Relaxed surfaces of ScCuZrS4 (Imma)

Miller indices refer to the conventional cell with roughly a = 7.4 Å, b = 7.4 Å, c = 10.4 Å. A slab's termination, or an adsorbate's site, needn't be the most stable one. Unless it was free, the lattice is the bulk crystal's, which may come from another functional.

A (110) slab (8 Cu, 32 S, 8 Sc and 8 Zr atoms), relaxed in r2SCAN with the first 26 atoms held:
56
Lattice="7.3718 0 0 0.0039 14.7436 0 0 0 25.4239" pbc="T T F"
S 3.681 0.025 11.437
S 0.016 0.055 11.375
Zr 1.848 1.838 11.409
Sc 5.534 1.838 11.409
S 3.68 3.621 11.443
S 0.016 3.651 11.381
S 0.018 7.427 11.375
S 3.683 7.397 11.437
Zr 1.85 9.21 11.409
Sc 5.536 9.21 11.409
S 0.018 11.023 11.381
S 3.682 10.993 11.443
Cu 0.041 5.553 12.712
Cu 0.042 12.925 12.712
S 1.883 1.823 13.987
S 5.479 1.822 13.981
Sc 3.697 3.676 14.015
S 1.914 5.53 14.049
S 5.51 5.529 14.043
Zr 3.698 7.362 14.015
S 1.885 9.195 13.987
S 5.481 9.194 13.981
Sc 3.699 11.048 14.015
S 1.916 12.902 14.049
S 5.512 12.901 14.043
Zr 3.699 14.734 14.015
S 1.728 5.502 8.61
S 1.755 12.914 8.583
S 5.6 5.514 8.702
S 5.589 12.932 8.666
S 5.655 1.864 8.808
S 1.691 9.256 8.796
S 5.694 9.267 8.761
Sc 7.36 0.029 8.918
S 1.746 1.866 8.873
Zr 7.338 3.754 8.949
Sc 7.357 7.227 8.914
Zr 7.348 11.285 8.951
Cu 3.693 10.069 9.31
Cu 3.637 5.453 9.929
Cu 3.645 12.925 9.899
Cu 7.358 1.784 15.45
Cu 7.37 9.153 15.592
Cu 4.616 9.203 16.108
Zr 5.672 5.405 16.478
Sc 1.788 5.494 16.506
Sc 1.808 12.875 16.506
Zr 5.697 12.94 16.474
S 3.705 3.84 16.622
S 3.733 7.239 16.618
S 3.723 14.585 16.563
S 0.039 3.718 16.734
S 7.372 11.133 16.749
S 3.761 11.176 16.66
S 7.34 7.231 16.844
S 0.049 14.642 16.815

A (110) slab (4 Cu, 16 S, 4 Sc and 4 Zr atoms), relaxed in r2SCAN with the first 14 atoms held:
28
Lattice="7.3718 0 0 -0.0019 7.3718 0 0 0 24.1549" pbc="T T F"
Cu 1.876 3.657 10.106
S 3.72 0.015 11.381
S 7.317 0.016 11.375
Zr 5.533 1.848 11.409
S 3.749 3.679 11.443
S 7.346 3.681 11.437
Sc 5.532 5.534 11.409
Cu 1.818 0.039 12.712
S 1.841 1.912 14.049
S 5.548 1.882 13.987
Zr 0.009 3.696 14.015
Sc 3.695 3.696 14.015
S 1.841 5.509 14.043
S 5.548 5.479 13.981
S 1.833 1.761 8.646
S 1.818 5.58 8.696
S 5.472 5.685 8.715
S 5.482 1.697 8.752
Sc 0.063 7.36 8.93
Zr 3.489 7.348 8.967
Cu 4.686 3.693 9.314
Cu 5.591 7.331 15.515
Sc 1.865 1.809 16.511
S 0.11 3.71 16.511
Zr 1.887 5.642 16.488
S 3.562 3.709 16.565
S 3.619 0.003 16.693
S 0.126 7.359 16.808

A (001) slab (4 Cu, 16 S, 4 Sc and 4 Zr atoms), relaxed in r2SCAN with the first 14 atoms held:
28
Lattice="7.3611 0 0 0 7.3805 0 0 0 24.0923" pbc="T T F"
Cu 5.521 0 10.017
S 0.04 0 11.379
S 3.641 0 11.379
Zr 1.84 1.845 11.365
S 0.04 3.69 11.351
S 3.641 3.69 11.351
Zr 1.84 5.535 11.365
Cu 5.521 3.69 12.713
S 1.84 1.797 13.922
S 1.84 5.584 13.922
Sc 0 0 13.972
Sc 3.681 0 13.972
S 5.521 1.797 14.022
S 5.521 5.584 14.022
S 5.521 1.897 8.648
S 5.521 5.484 8.648
S 1.84 2.096 8.739
S 1.84 5.284 8.739
Cu 1.84 0 8.935
Sc 3.882 3.69 8.873
Sc 7.16 3.69 8.873
Cu 1.84 3.69 15.398
Zr 5.521 1.894 16.432
Zr 5.521 5.486 16.432
S 3.8 0 16.58
S 7.242 0 16.58
S 3.774 3.69 16.736
S 7.267 3.69 16.736

A (011) slab (8 Cu, 32 S, 8 Sc and 8 Zr atoms), relaxed in r2SCAN:
56
Lattice="7.3718 0 0 0.0175 12.7784 0 0 0 27.0269" pbc="T T F"
Sc 1.868 11.753 7.876
S 3.798 4.288 8.935
S 1.844 1.023 9.017
S 7.321 4.248 8.956
S 5.544 7.372 8.959
S 1.848 7.511 9.037
Cu 5.563 9.544 9.037
S 0.075 10.713 8.975
S 3.661 10.704 8.998
S 5.496 1.012 9.108
Cu 1.892 3.254 9.146
Zr 7.343 6.342 10.31
Zr 5.512 3.259 10.351
Sc 3.712 6.345 10.38
Sc 7.329 0.062 10.606
Zr 1.858 9.458 10.598
Zr 3.746 0.076 10.657
S 5.559 5.315 11.9
S 1.844 5.38 11.937
S 3.704 2.142 12.024
S 7.318 2.127 11.999
S 0.034 8.481 11.976
S 3.654 8.488 11.976
S 1.852 11.696 11.96
S 5.53 11.755 12.022
Cu 1.794 3.252 12.803
Cu 5.524 9.571 12.758
Sc 1.831 7.341 13.466
Sc 5.56 1.173 13.561
Cu 5.597 5.262 14.224
Cu 1.885 11.722 14.269
S 0.073 6.387 15.028
S 3.687 6.372 15.003
S 1.879 9.538 15.005
S 3.737 0.026 15.051
S 7.357 0.033 15.051
S 5.547 3.134 15.09
S 1.832 3.2 15.127
S 5.557 9.597 15.067
Zr 3.645 8.438 16.37
Sc 0.063 8.452 16.421
Zr 5.551 11.834 16.428
Sc 3.679 2.17 16.646
Zr 0.049 2.172 16.717
Zr 1.879 5.256 16.676
Cu 5.5 5.26 17.881
S 1.895 7.502 17.919
S 5.544 1.003 17.99
S 5.547 7.491 18.01
S 3.748 10.589 18.028
Cu 1.846 11.748 17.99
S 1.847 1.142 18.068
S 3.594 4.226 18.092
S 0.07 4.266 18.071
S 7.333 10.58 18.052
Sc 5.54 9.54 19.151

A (121) slab (8 Cu, 32 S, 8 Sc and 8 Zr atoms), relaxed in r2SCAN with the first 19 atoms held:
56
Lattice="7.3718 0 0 3.6927 12.2332 0 0 0 27.5688" pbc="T T F"
Cu 9.188 8.37 11.841
S 5.546 10.581 12.209
S 3.749 4.454 12.282
S 7.346 4.452 12.276
S 9.211 10.634 12.252
Zr 5.533 2.782 13.032
S 3.72 1.112 13.787
S 7.317 1.11 13.781
S 5.548 7.163 13.812
S 9.213 7.216 13.855
Cu 5.571 9.427 14.223
Sc 3.695 5.564 14.602
Zr 7.381 5.564 14.602
Sc 9.227 11.681 14.602
Cu 1.818 1.701 14.981
S 5.548 3.912 15.349
S 1.841 3.965 15.393
S 3.669 10.016 15.417
S 7.444 10.017 15.423
S 3.563 2.092 7.218
S 9.173 8.102 7.36
S 5.476 8.222 7.652
Sc 2.225 0.677 8.431
Sc 7.38 6.693 8.479
Cu 9.45 10.003 8.479
Zr 3.516 6.777 8.565
Cu 4.707 2.872 8.907
S 1.806 5.067 9.035
S 5.419 5.062 9.046
S 3.864 11.282 8.999
S 7.48 11.07 9.16
Zr 5.54 9.507 9.79
S 1.885 1.634 10.702
S 5.496 1.677 10.714
S 7.288 7.812 10.69
S 3.744 7.85 10.762
Cu 1.886 3.937 11.008
Sc 0.013 0.03 11.43
Sc 5.541 6.076 11.472
Zr 7.404 12.222 11.521
Zr 9.304 8.366 16.192
S 1.767 0.463 16.905
S 7.462 6.671 16.924
S 5.461 0.464 17.028
S 3.639 6.63 16.982
Cu 5.368 2.766 17.444
Cu 5.546 7.663 17.523
Sc 7.348 11.002 17.631
Sc 1.865 4.943 17.658
Zr 3.701 11.074 17.997
S 7.209 3.67 18.537
S 9.18 9.472 18.484
S 5.561 9.558 18.631
S 3.423 3.251 18.731
Zr 1.388 1.91 18.863
S 0.331 0.128 20.094

A (110) slab (8 Cu, 32 S, 8 Sc and 8 Zr atoms), relaxed in r2SCAN:
56
Lattice="7.3718 0 0 0.0039 14.7436 0 0 0 25.4919" pbc="T T F"
S 7.339 7.516 7.29
S 7.311 10.981 7.402
S 3.599 10.907 7.548
S 3.599 7.492 7.597
Sc 5.521 9.235 7.715
Zr 1.681 9.265 7.842
Cu 0.036 6.255 9.109
Cu 0.039 12.294 9.177
S 5.413 1.846 9.929
S 1.925 1.852 10.012
Zr 3.696 7.282 10.056
Sc 3.691 11.148 10.073
S 1.934 13.005 10.149
S 5.475 12.99 10.15
S 1.889 5.482 10.167
S 5.511 5.494 10.167
S 5.429 9.206 10.196
Sc 3.673 3.586 10.313
S 1.884 9.212 10.279
Zr 3.665 0.174 10.376
Cu 7.326 1.791 11.205
Cu 7.302 9.183 11.523
S 7.344 3.685 12.672
S 3.683 7.331 12.696
S 3.694 11.144 12.678
Sc 1.838 12.907 12.735
Zr 5.55 12.879 12.719
S 7.353 14.71 12.705
S 3.705 0.011 12.82
S 3.7 3.729 12.787
Sc 1.843 5.532 12.757
Zr 5.503 5.56 12.773
S 7.359 7.295 12.814
S 7.37 11.109 12.796
Cu 3.75 9.256 13.969
Cu 3.723 1.905 14.287
Zr 0.012 3.522 15.116
Sc 0.004 0.109 15.179
S 1.797 9.227 15.213
S 1.747 5.434 15.343
S 5.578 5.449 15.342
S 5.624 9.234 15.296
S 5.542 12.945 15.325
S 1.792 12.957 15.324
Sc 7.362 7.291 15.419
Zr 7.356 11.157 15.436
S 1.752 1.844 15.48
S 5.636 1.85 15.563
Cu 3.642 6.145 16.315
Cu 3.645 12.184 16.383
Zr 2 9.174 17.65
Sc 5.532 9.204 17.777
S 0.082 7.532 17.944
S 0.082 10.947 17.895
S 3.742 7.458 18.09
S 3.714 10.923 18.202

A (001) slab (8 Cu, 32 S, 8 Sc and 8 Zr atoms), relaxed in r2SCAN:
56
Lattice="7.3611 0 0 0 14.761 0 0 0 25.527" pbc="T T F"
S 1.84 5.635 7.361
S 1.84 9.126 7.361
S 5.521 5.662 7.605
S 5.521 9.099 7.605
Sc 0.114 7.381 7.726
Sc 3.566 7.381 7.726
Cu 1.84 4.341 9.142
Cu 1.84 10.42 9.142
S 3.788 0 9.985
S 7.254 0 9.985
Zr 5.521 5.491 10.034
Zr 5.521 9.27 10.034
S 3.736 3.609 10.161
S 7.305 3.609 10.161
S 3.744 7.381 10.242
S 7.298 7.381 10.242
S 3.736 11.152 10.161
S 7.305 11.152 10.161
Zr 5.521 1.748 10.42
Zr 5.521 13.013 10.42
Cu 1.84 0 11.241
Cu 1.84 7.381 11.557
S 1.84 1.86 12.7
S 5.521 5.476 12.693
S 5.521 9.285 12.693
S 1.84 12.901 12.7
S 5.521 1.86 12.827
Sc 0 3.759 12.763
Sc 3.681 3.759 12.763
S 1.84 5.476 12.834
S 1.84 9.285 12.834
Sc 0 11.002 12.763
Sc 3.681 11.002 12.763
S 5.521 12.901 12.827
Cu 5.521 7.381 13.97
Cu 5.521 0 14.286
Zr 1.84 1.748 15.107
Zr 1.84 13.013 15.107
S 0.064 7.381 15.285
S 3.617 7.381 15.285
S 0.056 3.609 15.366
S 3.625 3.609 15.366
S 0.056 11.152 15.366
S 3.625 11.152 15.366
S 0.107 0 15.542
S 3.573 0 15.542
Zr 1.84 5.491 15.493
Zr 1.84 9.27 15.493
Cu 5.521 4.341 16.385
Cu 5.521 10.42 16.385
Sc 3.795 7.381 17.801
Sc 7.247 7.381 17.801
S 1.84 5.662 17.922
S 1.84 9.099 17.922
S 5.521 5.635 18.166
S 5.521 9.126 18.166
